Relaxed structures: Fm-3m Pb(111) on P63/mmc Mg(0001)

13 cells of Pb(111) on 16 of Mg(0001), with [13-4] along [11-20]; the film is strained by −0.7% and −0.7% in the plane and +1.0% along its normal. The learned potential PET-MAD placed the film on the substrate, for up to three pairs of terminations. DFT then relaxed up to 6 Å on each side of the interface, with the rest of the substrate held and the rest of the film rigid, and the same atoms of each slab alone.

The interface (Mg80Pb65), relaxed in r2SCAN+rVV10:
145
Lattice="12.567 0 0 -6.2835 10.8834 0 0 0 38.4" pbc="T T F"
Mg 1.571 0.907 6.902
Mg 4.713 0.907 6.902
Mg 7.855 0.907 6.902
Mg 10.996 0.907 6.902
Mg 0 3.628 6.902
Mg 3.142 3.628 6.902
Mg 6.284 3.628 6.902
Mg 9.425 3.628 6.902
Mg -1.571 6.349 6.902
Mg 1.571 6.349 6.902
Mg 4.713 6.349 6.902
Mg 7.855 6.349 6.902
Mg -3.142 9.07 6.902
Mg 0 9.07 6.902
Mg 3.142 9.07 6.902
Mg 6.284 9.07 6.902
Mg 0.001 1.813 9.518
Mg 3.143 1.813 9.518
Mg 6.285 1.813 9.518
Mg 9.427 1.813 9.518
Mg -1.57 4.534 9.518
Mg 1.572 4.534 9.518
Mg 4.714 4.534 9.518
Mg 7.856 4.534 9.518
Mg -3.14 7.255 9.518
Mg 0.001 7.255 9.518
Mg 3.143 7.255 9.518
Mg 6.285 7.255 9.518
Mg -4.711 9.975 9.518
Mg -1.57 9.975 9.518
Mg 1.572 9.975 9.518
Mg 4.714 9.975 9.518
Mg 1.571 0.907 12.115
Mg 4.713 0.907 12.115
Mg 7.854 0.907 12.115
Mg 10.996 0.907 12.115
Mg 0 3.628 12.115
Mg 3.142 3.628 12.115
Mg 6.283 3.628 12.115
Mg 9.425 3.628 12.115
Mg -1.571 6.349 12.115
Mg 1.571 6.349 12.115
Mg 4.713 6.349 12.115
Mg 7.854 6.349 12.115
Mg -3.142 9.069 12.115
Mg 0 9.069 12.115
Mg 3.142 9.069 12.115
Mg 6.283 9.069 12.115
Mg -0.014 1.819 14.687
Mg 3.133 1.816 14.679
Mg 6.279 1.798 14.69
Mg 9.416 1.807 14.712
Mg -1.58 4.542 14.703
Mg 1.579 4.536 14.677
Mg 4.711 4.53 14.678
Mg 7.845 4.54 14.707
Mg -3.146 7.261 14.735
Mg 0.009 7.256 14.706
Mg 3.163 7.265 14.683
Mg 6.293 7.262 14.7
Mg -4.714 9.981 14.706
Mg -1.575 9.968 14.706
Mg 1.584 9.973 14.713
Mg 4.716 9.984 14.712
Mg 1.55 0.938 17.24
Mg 4.664 0.898 17.242
Mg 3.15 3.626 17.222
Mg 6.28 3.586 17.242
Mg 0.029 3.685 17.23
Mg 4.769 6.302 17.24
Mg 1.628 6.359 17.24
Mg 7.835 0.894 17.313
Mg 11.013 0.935 17.31
Mg 9.438 3.645 17.258
Mg 7.858 6.322 17.34
Mg -1.536 6.361 17.336
Mg -3.162 9.092 17.333
Mg -0.006 9.072 17.261
Mg 3.18 9.053 17.309
Mg 6.302 9.054 17.262
Pb 2.976 0.258 19.876
Pb 6.016 1.758 19.878
Pb 9.368 1.953 19.903
Pb 0.143 2.124 19.878
Pb 6.188 5.144 19.893
Pb -3.027 5.289 19.95
Pb 0.339 5.47 19.867
Pb 3.365 7.003 19.865
Pb -1.48 8.326 19.943
Pb 1.518 9.781 19.922
Pb 4.918 9.997 19.93
Pb 7.704 8.15 19.968
Pb 3.178 3.623 20.287
Pb 7.483 0.623 22.903
Pb 10.91 1.464 22.924
Pb 8.497 3.957 22.905
Pb -0.702 4.79 22.941
Pb 2.66 5.696 22.924
Pb 6.056 6.531 22.937
Pb -3.106 7.303 22.943
Pb 0.271 8.118 22.892
Pb 3.674 8.986 22.93
Pb -5.497 9.855 22.87
Pb 1.7 2.273 22.972
Pb 5.175 3.163 22.96
Pb -2.143 10.689 22.963
Pb 9.38 0.08 25.762
Pb 0.196 0.917 25.762
Pb 3.58 1.755 25.762
Pb 6.963 2.592 25.762
Pb 10.347 3.429 25.762
Pb 1.163 4.266 25.762
Pb 4.547 5.103 25.762
Pb 7.93 5.94 25.762
Pb -1.254 6.778 25.762
Pb 2.13 7.615 25.762
Pb 5.513 8.452 25.762
Pb -3.671 9.289 25.762
Pb -0.287 10.126 25.762
Pb 2.128 0.361 28.708
Pb 5.511 1.198 28.708
Pb 8.895 2.036 28.708
Pb -0.289 2.873 28.708
Pb 3.094 3.71 28.708
Pb 6.478 4.547 28.708
Pb -2.706 5.384 28.708
Pb 0.678 6.222 28.708
Pb 4.061 7.059 28.708
Pb 7.444 7.896 28.708
Pb -1.739 8.733 28.708
Pb 1.644 9.57 28.708
Pb 5.028 10.407 28.708
Pb 7.455 0.648 31.49
Pb 10.839 1.485 31.49
Pb 1.655 2.323 31.49
Pb 5.038 3.16 31.49
Pb 8.422 3.997 31.49
Pb -0.762 4.834 31.49
Pb 2.622 5.671 31.49
Pb 6.005 6.509 31.49
Pb -3.179 7.346 31.49
Pb 0.205 8.183 31.49
Pb 3.588 9.02 31.49
Pb -5.595 9.857 31.49
Pb -2.212 10.694 31.49

The strained slab of Fm-3m Pb(111) alone (Pb65), relaxed in r2SCAN+rVV10:
65
Lattice="12.567 0 0 -6.2835 10.8834 0 0 0 25.6" pbc="T T F"
Pb 2.241 0.314 7.152
Pb 5.625 1.153 7.152
Pb 9.008 1.991 7.151
Pb -0.175 2.826 7.152
Pb 3.208 3.664 7.152
Pb 6.59 4.503 7.151
Pb -2.593 5.336 7.151
Pb 0.791 6.177 7.153
Pb 4.173 7.011 7.153
Pb 7.559 7.851 7.152
Pb -1.627 8.687 7.152
Pb 1.758 9.524 7.152
Pb 5.14 10.363 7.152
Pb 7.546 0.608 9.87
Pb 10.93 1.446 9.871
Pb 1.746 2.282 9.87
Pb 5.13 3.12 9.87
Pb 8.512 3.957 9.869
Pb -0.671 4.794 9.87
Pb 2.712 5.63 9.871
Pb 6.097 6.47 9.87
Pb -3.087 7.305 9.87
Pb 0.296 8.143 9.871
Pb 3.68 8.98 9.87
Pb -5.505 9.817 9.871
Pb -2.121 10.655 9.87
Pb 9.493 0.069 12.792
Pb 0.309 0.906 12.792
Pb 3.693 1.743 12.792
Pb 7.076 2.58 12.792
Pb 10.459 3.417 12.792
Pb 1.276 4.255 12.792
Pb 4.659 5.092 12.792
Pb 8.043 5.929 12.792
Pb -1.141 6.766 12.792
Pb 2.242 7.603 12.792
Pb 5.626 8.44 12.792
Pb -3.558 9.278 12.792
Pb -0.174 10.115 12.792
Pb 2.24 0.35 15.737
Pb 5.624 1.187 15.737
Pb 9.007 2.024 15.737
Pb -0.176 2.861 15.737
Pb 3.207 3.698 15.737
Pb 6.591 4.536 15.737
Pb -2.593 5.373 15.737
Pb 0.79 6.21 15.737
Pb 4.174 7.047 15.737
Pb 7.557 7.884 15.737
Pb -1.626 8.721 15.737
Pb 1.757 9.559 15.737
Pb 5.141 10.396 15.737
Pb 7.568 0.637 18.52
Pb 10.951 1.474 18.52
Pb 1.768 2.311 18.52
Pb 5.151 3.148 18.52
Pb 8.535 3.985 18.52
Pb -0.649 4.823 18.52
Pb 2.734 5.66 18.52
Pb 6.118 6.497 18.52
Pb -3.066 7.334 18.52
Pb 0.318 8.171 18.52
Pb 3.701 9.008 18.52
Pb -5.482 9.846 18.52
Pb -2.099 10.683 18.52
